Relaxed point defects in KZrCuS3 (Cmcm)

Each is one defect in a periodic cell, named by the atoms that it adds and removes. Nearby atoms may have rearranged, and its site needn't be the most stable one. Unless it was free, the lattice is the bulk crystal's, which may come from another functional.

Zr in place of one K atom (Cu10K9S30Zr11, charge +2, atomic moments summing to 0.7 μB), loosely relaxed in r2SCAN:
60
Lattice="0 0 9.8083 -9.3812 -7.0556 0 9.3812 -7.0556 0" pbc="T T T"
Zr -1.835 -7.005 0.009
Zr 1.836 -7.005 0.009
S -3.767 -5.309 0.519
S 0 -5.274 0.513
S 3.767 -5.309 0.519
S -1.85 -12.335 0.588
S 1.85 -12.335 0.589
Zr 0 -12.151 2.38
K -3.679 -10.443 2.449
K 3.68 -10.443 2.448
S -5.494 -7.979 2.448
S 5.494 -7.979 2.448
S -1.817 -7.895 2.448
S 1.817 -7.896 2.448
Cu -7.126 -6.568 2.446
Cu 7.127 -6.568 2.446
Cu -3.679 -6.508 2.448
Cu 0 -6.466 2.448
Cu 3.679 -6.508 2.448
K -1.891 -3.389 2.432
K 1.893 -3.39 2.433
S 0 -0.642 2.471
S -1.791 -12.347 4.291
S 1.791 -12.346 4.29
S -3.772 -5.301 4.372
S 0 -5.269 4.38
S 3.772 -5.301 4.373
Zr -5.503 -7.061 4.922
Zr 5.503 -7.062 4.922
Zr -1.831 -7.003 4.883
Zr 1.832 -7.003 4.883
Zr 0 -0.119 5.052
S -3.738 -8.745 5.428
S 0 -8.716 5.418
S 3.739 -8.746 5.427
S -1.9 -1.695 5.423
S 1.901 -1.695 5.423
K -1.867 -10.595 7.347
K 1.868 -10.595 7.347
S -5.638 -6.162 7.347
S -1.881 -6.155 7.35
S 1.881 -6.155 7.35
S 5.638 -6.162 7.347
S 0 -13.195 7.363
Cu -7.517 -7.546 7.357
Cu -3.76 -7.541 7.352
Cu 0 -7.525 7.354
Cu 3.76 -7.542 7.352
Cu 7.517 -7.546 7.357
K -3.757 -3.618 7.359
K 0 -3.622 7.366
K 3.756 -3.618 7.359
S -3.735 -8.751 9.273
S 3.736 -8.751 9.273
S 0 -8.721 9.287
S -1.892 -1.696 9.283
S 1.893 -1.696 9.283
Zr 0 -0.081 9.733
Zr -5.513 -7.071 9.776
Zr 5.514 -7.071 9.777

Zr in place of one Cu atom (Cu9K10S30Zr11, charge +3), relaxed in r2SCAN:
60
Lattice="0 0 9.8083 -9.3812 -7.0556 0 9.3812 -7.0556 0" pbc="T T T"
Zr -5.716 -7.007 0.009
Zr 5.727 -7.007 0.011
S -1.865 -12.368 0.522
S 1.869 -12.374 0.519
S 0.002 -5.356 0.538
S -3.738 -5.336 0.5
S 3.745 -5.339 0.499
K 3.829 -10.561 2.449
S -2.048 -8.02 2.446
S 2.055 -8.023 2.447
S -5.635 -7.899 2.45
S 5.64 -7.898 2.45
Zr 0.004 -6.779 2.448
Cu -7.501 -6.535 2.45
Cu -3.819 -6.491 2.45
Cu 3.822 -6.491 2.45
K -1.893 -3.34 2.448
K 1.896 -3.342 2.448
S 0.001 -0.84 2.449
K -3.825 -10.56 2.45
K 0.002 -10.615 2.451
Cu 7.502 -6.532 2.451
S -1.864 -12.37 4.379
S 1.868 -12.372 4.378
S 0.003 -5.355 4.357
S -3.738 -5.337 4.398
S 3.743 -5.337 4.399
Zr -5.719 -7.005 4.894
Zr 5.726 -7.005 4.896
Zr 0.001 -0.009 4.911
Zr -2.07 -7.109 5.055
Zr 2.076 -7.11 5.055
S -3.799 -8.796 5.44
S 3.806 -8.796 5.44
S 0.003 -8.67 5.363
S -1.876 -1.707 5.421
S 1.881 -1.704 5.421
S 0.002 -13.244 7.353
K -1.845 -10.695 7.355
K 1.85 -10.692 7.355
Cu -7.504 -7.562 7.355
Cu -3.768 -7.574 7.353
Cu 3.774 -7.575 7.353
Cu 7.505 -7.563 7.355
Cu 0.002 -7.535 7.355
S -5.637 -6.18 7.354
S 5.64 -6.18 7.354
S -1.9 -6.141 7.354
S 1.906 -6.141 7.353
K -3.75 -3.607 7.352
K 3.754 -3.606 7.351
K 0.004 -3.545 7.354
S -3.8 -8.801 9.263
S 3.808 -8.798 9.265
S 0.002 -8.669 9.347
S -1.876 -1.71 9.286
S 1.88 -1.704 9.289
Zr -2.075 -7.111 9.649
Zr 2.079 -7.112 9.65
Zr -0.003 -0.008 9.793

Zr in place of one Cu atom (Cu9K10S30Zr11, charge +2, atomic moments summing to 0.7 μB), loosely relaxed in r2SCAN:
60
Lattice="0 0 9.8083 -9.3812 -7.0556 0 9.3812 -7.0556 0" pbc="T T T"
Zr -5.7 -7.025 0.001
Zr 5.713 -7.024 0.001
S -1.866 -12.376 0.521
S 1.87 -12.382 0.518
S -3.749 -5.336 0.502
S 0.001 -5.325 0.503
S 3.757 -5.34 0.5
S -2.065 -8.033 2.45
S 2.07 -8.035 2.448
S -5.637 -7.9 2.449
S 5.642 -7.901 2.448
Zr 0.003 -6.798 2.436
Cu -3.818 -6.494 2.45
Cu 3.822 -6.496 2.45
K -1.904 -3.339 2.449
K 1.909 -3.342 2.45
S 0.001 -0.848 2.449
K -3.819 -10.56 2.453
K 0.002 -10.612 2.453
K 3.824 -10.561 2.452
Cu -7.503 -6.538 2.45
Cu 7.506 -6.535 2.451
S -1.867 -12.377 4.38
S 1.87 -12.382 4.382
S -3.748 -5.339 4.398
S 0 -5.339 4.383
S 3.754 -5.342 4.399
Zr -0.002 -14.107 4.906
Zr -5.699 -7.024 4.903
Zr 5.711 -7.024 4.902
Zr -2.034 -7.1 5.008
Zr 2.038 -7.102 5.005
S -3.808 -8.78 5.436
S 3.816 -8.779 5.435
S 0.001 -8.692 5.359
S -1.865 -1.704 5.421
S 1.869 -1.698 5.419
S 1.905 -6.171 7.349
S 0.001 -13.232 7.353
K -1.861 -10.668 7.358
K 1.865 -10.667 7.358
Cu -7.508 -7.558 7.355
Cu -3.785 -7.571 7.353
Cu 0.002 -7.552 7.355
Cu 3.793 -7.572 7.353
Cu 7.51 -7.56 7.354
S -5.646 -6.166 7.353
S -1.899 -6.17 7.35
S 5.65 -6.166 7.353
K -3.743 -3.604 7.356
K 0.001 -3.582 7.351
K 3.749 -3.602 7.356
S -3.807 -8.779 9.271
S 3.817 -8.777 9.273
S -1.865 -1.705 9.287
S 1.868 -1.698 9.29
S 0.002 -8.684 9.358
Zr -2.037 -7.095 9.694
Zr 2.04 -7.095 9.692
Zr -0.003 -14.106 9.796
